Relaxed surfaces of Al2O3 (C2/m)

Miller indices refer to the conventional cell with roughly a = 11.8 Å, b = 2.9 Å, c = 5.6 Å, beta = 104.0°. A slab's termination, or an adsorbate's site, needn't be the most stable one. Unless it was free, the lattice is the bulk crystal's, which may come from another functional.

A (100) slab with H2O added as an adsorbate (16 Al, 2 H and 25 O atoms), relaxed in r2SCAN with the first 12 atoms held:
43
Lattice="-5.8191 0 0 -2.9096 -5.6199 0 0 0 23.6218" pbc="T T F"
O -5.823 -5.49 5.765
O -2.914 -5.489 5.767
O -5.824 -3.045 5.787
O -2.915 -3.046 5.787
Al -7.279 -4.271 6.023
Al -4.371 -4.272 6.023
Al -5.824 -1.452 6.594
Al -2.914 -1.453 6.593
O -4.369 -1.437 7.604
O -1.46 -1.437 7.604
O -7.278 -4.293 7.842
O -4.369 -4.293 7.842
Al -5.824 -4.26 8.81
Al -2.914 -4.258 8.808
Al -4.369 -1.519 9.487
Al -1.459 -1.52 9.487
O -5.824 -2.693 9.579
O -2.914 -2.693 9.579
O -5.824 -0.189 9.686
O -2.914 -0.192 9.687
O -4.374 -1.355 11.448
O -1.454 -1.356 11.449
O -7.274 -4.462 11.552
O -4.374 -4.463 11.551
Al -5.823 -0.022 11.635
Al -2.914 -0.029 11.637
Al -7.264 -2.902 12.345
Al -4.387 -2.902 12.34
O -5.822 -2.872 13.348
O -2.918 -2.869 13.284
O -5.822 -0.114 13.51
O -2.912 -0.103 13.511
Al -4.367 -0.09 14.511
Al -1.457 -0.092 14.51
Al -2.907 -2.891 15.084
Al -5.85 -2.893 15.226
O -7.305 -4.135 15.335
O -4.339 -4.139 15.358
O -4.34 -1.652 15.381
O -1.486 -1.656 15.358
O -5.72 -2.912 17.298
H -5.134 -3.679 17.379
H -5.131 -2.147 17.386

A (100) slab with NH3 added as an adsorbate (16 Al, 3 H, 1 N and 24 O atoms), relaxed in r2SCAN with the first 12 atoms held:
44
Lattice="-5.8191 0 0 -2.9096 -5.6199 0 0 0 23.6218" pbc="T T F"
O -5.823 -5.49 5.765
O -2.914 -5.489 5.767
O -5.824 -3.045 5.787
O -2.915 -3.046 5.787
Al -7.279 -4.271 6.023
Al -4.371 -4.272 6.023
Al -5.824 -1.452 6.594
Al -2.914 -1.453 6.593
O -4.369 -1.437 7.604
O -1.46 -1.437 7.604
O -7.278 -4.293 7.842
O -4.369 -4.293 7.842
Al -5.824 -4.261 8.81
Al -2.914 -4.258 8.808
Al -4.37 -1.52 9.487
Al -1.46 -1.52 9.486
O -5.824 -2.694 9.58
O -2.914 -2.693 9.579
O -5.824 -0.189 9.685
O -2.914 -0.193 9.686
O -4.375 -1.357 11.448
O -1.453 -1.357 11.447
O -7.272 -4.464 11.55
O -4.374 -4.464 11.552
Al -5.823 -0.023 11.633
Al -2.913 -0.031 11.635
Al -7.258 -2.903 12.341
Al -4.39 -2.903 12.343
O -2.914 -2.869 13.276
O -5.824 -2.875 13.358
O -5.822 -0.12 13.505
O -2.913 -0.105 13.51
Al -4.369 -0.093 14.507
Al -1.457 -0.095 14.506
Al -2.914 -2.89 15.068
O -7.318 -4.142 15.349
O -4.327 -4.143 15.347
Al -5.826 -2.893 15.251
O -4.334 -1.654 15.372
O -1.494 -1.654 15.374
N -5.808 -2.937 17.327
H -5.12 -3.628 17.604
H -6.714 -3.204 17.688
H -5.542 -2.031 17.693

A (100) slab with NH3 added as an adsorbate (16 Al, 3 H, 1 N and 24 O atoms), relaxed in r2SCAN with the first 12 atoms held:
44
Lattice="-5.8191 0 0 -2.9096 -5.6199 0 0 0 23.6218" pbc="T T F"
O -5.823 -5.49 5.765
O -2.914 -5.489 5.767
O -5.824 -3.045 5.787
O -2.915 -3.046 5.787
Al -7.279 -4.271 6.023
Al -4.371 -4.272 6.023
Al -5.824 -1.452 6.594
Al -2.914 -1.453 6.593
O -4.369 -1.437 7.604
O -1.46 -1.437 7.604
O -7.278 -4.293 7.842
O -4.369 -4.293 7.842
Al -5.824 -4.26 8.81
Al -2.914 -4.258 8.808
Al -4.369 -1.519 9.488
Al -1.459 -1.519 9.488
O -5.824 -2.694 9.58
O -2.914 -2.693 9.579
O -5.824 -0.188 9.685
O -2.914 -0.192 9.687
O -4.376 -1.357 11.448
O -1.454 -1.357 11.449
O -7.274 -4.463 11.552
O -4.376 -4.463 11.552
Al -5.825 -0.022 11.634
Al -2.915 -0.029 11.636
Al -7.259 -2.902 12.344
Al -4.391 -2.902 12.344
O -2.916 -2.869 13.278
O -5.825 -2.875 13.359
O -5.825 -0.118 13.507
O -2.915 -0.103 13.51
Al -4.371 -0.093 14.508
Al -1.459 -0.093 14.507
Al -2.915 -2.892 15.07
O -7.317 -4.141 15.349
O -4.333 -4.14 15.346
Al -5.831 -2.894 15.254
O -4.334 -1.654 15.372
O -1.495 -1.652 15.374
N -5.796 -2.907 17.34
H -5.201 -3.674 17.63
H -6.718 -3.026 17.737
H -5.395 -2.034 17.661

A (100) slab (16 Al and 24 O atoms), relaxed in r2SCAN with the first 12 atoms held:
40
Lattice="-5.8191 0 0 -2.9096 -5.6199 0 0 0 23.6218" pbc="T T F"
O -5.823 -5.49 5.765
O -2.914 -5.489 5.767
O -5.824 -3.045 5.787
O -2.915 -3.046 5.787
Al -7.279 -4.271 6.023
Al -4.371 -4.272 6.023
Al -5.824 -1.452 6.594
Al -2.914 -1.453 6.593
O -4.369 -1.437 7.604
O -1.46 -1.437 7.604
O -7.278 -4.293 7.842
O -4.369 -4.293 7.842
Al -5.824 -4.26 8.81
Al -2.914 -4.26 8.81
Al -4.369 -1.515 9.486
Al -1.46 -1.516 9.485
O -5.824 -2.694 9.584
O -2.914 -2.694 9.583
O -5.824 -0.192 9.685
O -2.914 -0.192 9.685
O -4.369 -1.354 11.446
O -1.46 -1.354 11.446
O -7.279 -4.472 11.548
O -4.369 -4.472 11.548
Al -5.824 -0.031 11.645
Al -2.914 -0.031 11.645
Al -7.279 -2.906 12.321
Al -4.369 -2.906 12.321
O -5.824 -2.873 13.29
O -2.914 -2.873 13.29
O -5.824 -0.11 13.527
O -2.914 -0.11 13.527
Al -4.369 -0.094 14.537
Al -1.46 -0.094 14.537
Al -5.824 -2.895 15.109
Al -2.914 -2.895 15.109
O -7.279 -4.121 15.344
O -4.369 -4.121 15.344
O -4.369 -1.676 15.366
O -1.459 -1.676 15.366
